Relaxed surfaces of Tl2C2Pm3Sc3 (R-3m)

Miller indices refer to the conventional cell with roughly a = 6.8 Å, c = 16.7 Å. A slab's termination, or an adsorbate's site, needn't be the most stable one. Unless it was free, the lattice is the bulk crystal's, which may come from another functional.

A (10-11) slab (6 C, 9 Pm, 9 Sc and 6 Tl atoms), relaxed in r2SCAN with the first 10 atoms held:
30
Lattice="6.809 0 0 -3.4045 5.9177 0 0 0 30.6947" pbc="T T F"
Pm 1.702 0.979 13.302
Pm 5.107 0.979 13.302
Tl 0 3.938 13.302
Sc 3.404 3.938 13.302
C 3.404 5.678 14.773
Pm 0 1.959 16.083
Tl 3.404 1.959 16.083
Sc -1.702 4.917 16.083
Sc 1.702 4.917 16.083
C 0 4.157 17.393
Pm -1.672 4.707 7.563
Pm 1.672 4.707 7.563
Tl 3.404 1.912 7.773
Sc 0 1.857 8.19
C 0 3.755 9.21
Pm 3.404 0.096 10.407
Tl 3.404 5.841 10.526
Sc -1.708 3.097 10.628
Sc 1.708 3.097 10.628
C 3.404 2.219 11.83
Sc 3.404 0.189 18.477
Tl 0 0.144 18.582
Pm -1.747 3.135 19.112
Pm 1.747 3.135 19.112
C 3.404 1.372 20.41
C 3.404 4.726 20.562
Sc 1.712 0.131 21.16
Sc 5.097 0.131 21.16
Tl 0 3.444 21.948
Pm 3.404 3.089 22.2

A (01-12) slab (6 C, 9 Pm, 9 Sc and 6 Tl atoms), relaxed in r2SCAN with the first 10 atoms held:
30
Lattice="6.809 0 0 0 6.8271 0 0 0 27.6725" pbc="T T F"
Tl 0 0.036 12.561
Pm 3.404 0.036 12.561
Sc 0 3.45 12.561
Tl 3.404 3.45 12.561
C 0 3.26 14.832
Sc 1.702 1.752 14.972
Sc 5.107 1.752 14.972
Pm 1.702 5.166 14.972
Pm 5.107 5.166 14.972
C 3.404 0.244 15.111
Pm 0 3.615 7.724
Sc 3.404 6.599 7.923
Tl 0 0.013 8.015
Tl 3.404 3.509 8.039
C 3.404 6.606 10.019
Pm 1.695 1.729 10.11
Pm 5.114 1.729 10.11
C 0 3.637 10.202
Sc 1.688 5.125 10.238
Sc 5.121 5.125 10.238
Tl 0 0.058 17.418
Sc 3.404 0.197 17.399
Pm 0 3.337 17.391
Tl 3.404 3.42 17.418
Sc 1.713 5.204 19.574
Sc 5.096 5.204 19.574
C 3.404 6.721 19.59
C 0 3.693 19.782
Pm 1.715 1.778 20.004
Pm 5.094 1.778 20.004

A (11-20) slab (6 C, 9 Pm, 9 Sc and 6 Tl atoms), relaxed in r2SCAN:
30
Lattice="6.8271 0 0 0.0363 9.6421 0 0 0 25.6935" pbc="T T F"
Pm 5.396 2.294 7.936
Sc 5.55 7.338 8.375
Pm 3.192 4.815 9.128
C 3.531 2.278 9.324
Tl 6.669 4.807 9.545
C 3.777 7.352 9.457
Tl 6.721 0.056 9.628
Sc 3.52 9.634 9.637
Pm 1.584 7.229 10.965
Sc 1.614 2.406 11.116
Pm 4.987 2.573 11.253
Sc 4.993 7.062 11.302
C 0.239 2.543 12.847
Sc 0.104 4.839 12.847
Tl 3.265 4.874 12.847
C 6.665 7.072 12.847
Tl 3.36 9.629 12.847
Pm 6.769 9.618 12.847
Pm 4.987 2.573 14.441
Sc 4.993 7.062 14.392
Sc 1.614 2.406 14.578
Pm 1.584 7.229 14.728
Tl 6.721 0.056 16.066
Tl 6.669 4.807 16.149
Sc 3.52 9.634 16.057
C 3.777 7.352 16.236
C 3.531 2.278 16.37
Pm 3.192 4.815 16.566
Sc 5.55 7.338 17.319
Pm 5.396 2.294 17.757

A (11-23) slab (8 C, 12 Pm, 12 Sc and 8 Tl atoms), relaxed in r2SCAN with the first 15 atoms held:
40
Lattice="6.8271 0 0 3.3954 11.2942 0 0 0 26.2529" pbc="T T F"
C 7.035 1.99 11.5
Sc 1.716 3.589 12.1
Pm 5.129 3.589 12.1
Tl 3.414 9.236 12.1
Pm 6.827 9.236 12.1
C 3.224 5.188 12.7
Tl 3.432 1.021 13.553
Sc 6.845 1.021 13.553
Pm 5.129 6.668 13.553
Sc 8.543 6.668 13.553
C 7.035 8.148 14.406
Pm 3.432 4.1 15.006
Tl 6.845 4.1 15.006
Pm 5.129 9.747 15.006
Sc 8.543 9.747 15.006
Pm 2.051 5.469 7.723
Sc 3.06 0.284 8.045
Tl 3.443 11.159 8
Sc 5.231 5.804 8.381
C 3.528 7.015 8.692
Pm 8.35 8.674 8.796
Pm 6.97 2.873 9.102
Tl 3.49 3.143 9.279
Sc 4.861 8.829 9.31
C 6.556 10.3 9.723
Pm 5.171 0.428 10.634
Tl 6.946 6.133 10.734
Sc 3.22 6.27 10.78
Sc 1.733 0.502 10.857
C 6.655 0.033 15.731
Sc 4.918 1.389 16.328
Tl 3.482 7.277 16.336
Sc 7.022 7.07 16.446
Pm 1.545 1.756 16.792
C 7.422 4.957 17.141
C 3.723 3.162 17.244
Tl 6.733 10.306 17.629
Sc 5.678 3.92 17.842
Pm 3.227 10.161 17.889
Pm 2.522 4.97 18.328
